Relaxed structures: CdAl4P4Se

In CdAl4P4Se, every Se atom was replaced by S or Te. Each began in the structure of CdAl4P4Se, and the atoms and the lattice relaxed within its symmetry.

CdAl4P4Se (R3m), relaxed in BEEF-vdW (VASP):
{"group": "R3m", "cell": {"a": 3.947, "c": 49.586}, "sites": [["Al", "3a", 0, 0, 0.2034], ["Al", "3a", 0, 0, 0.4096], ["Al", "3a", 0, 0, 0.6004], ["Al", "3a", 0, 0, 0.8064], ["Cd", "3a", 0, 0, 0.9997], ["P", "3a", 0, 0, 0.1551], ["P", "3a", 0, 0, 0.5521], ["P", "3a", 0, 0, 0.7581], ["P", "3a", 0, 0, 0.9487], ["Se", "3a", 0, 0, 0.3609]]}

CdAl4P4Se (R3m), relaxed in r2SCAN+D4 (our DFT code):
{"group": "R3m", "cell": {"a": 3.91, "c": 49.015}, "sites": [["Al", "3a", 0, 0, 0.1938], ["Al", "3a", 0, 0, 0.3992], ["Al", "3a", 0, 0, 0.5908], ["Al", "3a", 0, 0, 0.7965], ["Cd", "3a", 0, 0, 0.0001], ["P", "3a", 0, 0, 0.0507], ["P", "3a", 0, 0, 0.2423], ["P", "3a", 0, 0, 0.4477], ["P", "3a", 0, 0, 0.845], ["Se", "3a", 0, 0, 0.6396]]}

CdAl4P4Se (R3m), relaxed in LDA (CP2K):
{"group": "R3m", "cell": {"a": 3.889, "c": 48.589}, "sites": [["Al", "3a", 0, 0, 0.2036], ["Al", "3a", 0, 0, 0.409], ["Al", "3a", 0, 0, 0.6011], ["Al", "3a", 0, 0, 0.8062], ["Cd", "3a", 0, 0, 0.0002], ["P", "3a", 0, 0, 0.155], ["P", "3a", 0, 0, 0.5524], ["P", "3a", 0, 0, 0.7575], ["P", "3a", 0, 0, 0.9494], ["Se", "3a", 0, 0, 0.36]]}

CdAl4P4S (R3m), relaxed in BEEF-vdW (VASP):
{"group": "R3m", "cell": {"a": 3.926, "c": 48.824}, "sites": [["Al", "3a", 0, 0, 0.1947], ["Al", "3a", 0, 0, 0.3984], ["Al", "3a", 0, 0, 0.5926], ["Al", "3a", 0, 0, 0.7966], ["Cd", "3a", 0, 0, 0.9978], ["P", "3a", 0, 0, 0.0496], ["P", "3a", 0, 0, 0.2437], ["P", "3a", 0, 0, 0.4474], ["P", "3a", 0, 0, 0.8455], ["S", "3a", 0, 0, 0.6393]]}

CdAl4P4S (R3m), relaxed in r2SCAN+D4 (our DFT code):
{"group": "R3m", "cell": {"a": 3.89, "c": 48.319}, "sites": [["Al", "3a", 0, 0, 0.1948], ["Al", "3a", 0, 0, 0.398], ["Al", "3a", 0, 0, 0.593], ["Al", "3a", 0, 0, 0.7964], ["Cd", "3a", 0, 0, 0.9977], ["P", "3a", 0, 0, 0.0491], ["P", "3a", 0, 0, 0.244], ["P", "3a", 0, 0, 0.4472], ["P", "3a", 0, 0, 0.8456], ["S", "3a", 0, 0, 0.6398]]}

CdAl4P4S (R3m), relaxed in LDA (CP2K):
{"group": "R3m", "cell": {"a": 3.867, "c": 47.921}, "sites": [["Al", "3a", 0, 0, 0.2036], ["Al", "3a", 0, 0, 0.4069], ["Al", "3a", 0, 0, 0.6022], ["Al", "3a", 0, 0, 0.8052], ["Cd", "3a", 0, 0, 0.0025], ["P", "3a", 0, 0, 0.1544], ["P", "3a", 0, 0, 0.5529], ["P", "3a", 0, 0, 0.7559], ["P", "3a", 0, 0, 0.951], ["S", "3a", 0, 0, 0.3599]]}

CdAl4P4Te (R3m), relaxed in BEEF-vdW (VASP):
{"group": "R3m", "cell": {"a": 3.985, "c": 50.737}, "sites": [["Al", "3a", 0, 0, 0.192], ["Al", "3a", 0, 0, 0.4014], ["Al", "3a", 0, 0, 0.5871], ["Al", "3a", 0, 0, 0.7967], ["Cd", "3a", 0, 0, 0.004], ["P", "3a", 0, 0, 0.0537], ["P", "3a", 0, 0, 0.2392], ["P", "3a", 0, 0, 0.4487], ["P", "3a", 0, 0, 0.8439], ["Te", "3a", 0, 0, 0.6389]]}

CdAl4P4Te (R3m), relaxed in r2SCAN+D4 (our DFT code):
{"group": "R3m", "cell": {"a": 3.95, "c": 50.119}, "sites": [["Al", "3a", 0, 0, 0.2034], ["Al", "3a", 0, 0, 0.4125], ["Al", "3a", 0, 0, 0.599], ["Al", "3a", 0, 0, 0.8079], ["Cd", "3a", 0, 0, 0.9962], ["P", "3a", 0, 0, 0.156], ["P", "3a", 0, 0, 0.5515], ["P", "3a", 0, 0, 0.7604], ["P", "3a", 0, 0, 0.9468], ["Te", "3a", 0, 0, 0.3607]]}

CdAl4P4Te (R3m), relaxed in LDA (CP2K):
{"group": "R3m", "cell": {"a": 3.929, "c": 49.677}, "sites": [["Al", "3a", 0, 0, 0.1921], ["Al", "3a", 0, 0, 0.4007], ["Al", "3a", 0, 0, 0.5876], ["Al", "3a", 0, 0, 0.7965], ["Cd", "3a", 0, 0, 0.0037], ["P", "3a", 0, 0, 0.0531], ["P", "3a", 0, 0, 0.2398], ["P", "3a", 0, 0, 0.4484], ["P", "3a", 0, 0, 0.844], ["Te", "3a", 0, 0, 0.6397]]}

CdAl4P4Te (R3m), held on the lattice of CdAl4P4Se, relaxed in BEEF-vdW (VASP):
{"group": "R3m", "cell": {"a": 3.947, "c": 49.588}, "sites": [["Al", "3a", 0, 0, 0.2035], ["Al", "3a", 0, 0, 0.4132], ["Al", "3a", 0, 0, 0.5988], ["Al", "3a", 0, 0, 0.8082], ["Cd", "3a", 0, 0, 0.996], ["P", "3a", 0, 0, 0.1559], ["P", "3a", 0, 0, 0.5512], ["P", "3a", 0, 0, 0.7606], ["P", "3a", 0, 0, 0.946], ["Te", "3a", 0, 0, 0.361]]}

CdAl4P4Te (R3m), held on the lattice of CdAl4P4Se, relaxed in r2SCAN+D4 (our DFT code):
{"group": "R3m", "cell": {"a": 3.91, "c": 49.015}, "sites": [["Al", "3a", 0, 0, 0.2036], ["Al", "3a", 0, 0, 0.4128], ["Al", "3a", 0, 0, 0.5991], ["Al", "3a", 0, 0, 0.8081], ["Cd", "3a", 0, 0, 0.9962], ["P", "3a", 0, 0, 0.1558], ["P", "3a", 0, 0, 0.5513], ["P", "3a", 0, 0, 0.7603], ["P", "3a", 0, 0, 0.9465], ["Te", "3a", 0, 0, 0.3607]]}

CdAl4P4Te (R3m), held on the lattice of CdAl4P4Se, relaxed in LDA (CP2K):
{"group": "R3m", "cell": {"a": 3.889, "c": 48.589}, "sites": [["Al", "3a", 0, 0, 0.2037], ["Al", "3a", 0, 0, 0.4127], ["Al", "3a", 0, 0, 0.5993], ["Al", "3a", 0, 0, 0.8081], ["Cd", "3a", 0, 0, 0.9963], ["P", "3a", 0, 0, 0.1558], ["P", "3a", 0, 0, 0.5514], ["P", "3a", 0, 0, 0.7602], ["P", "3a", 0, 0, 0.9465], ["Te", "3a", 0, 0, 0.3604]]}
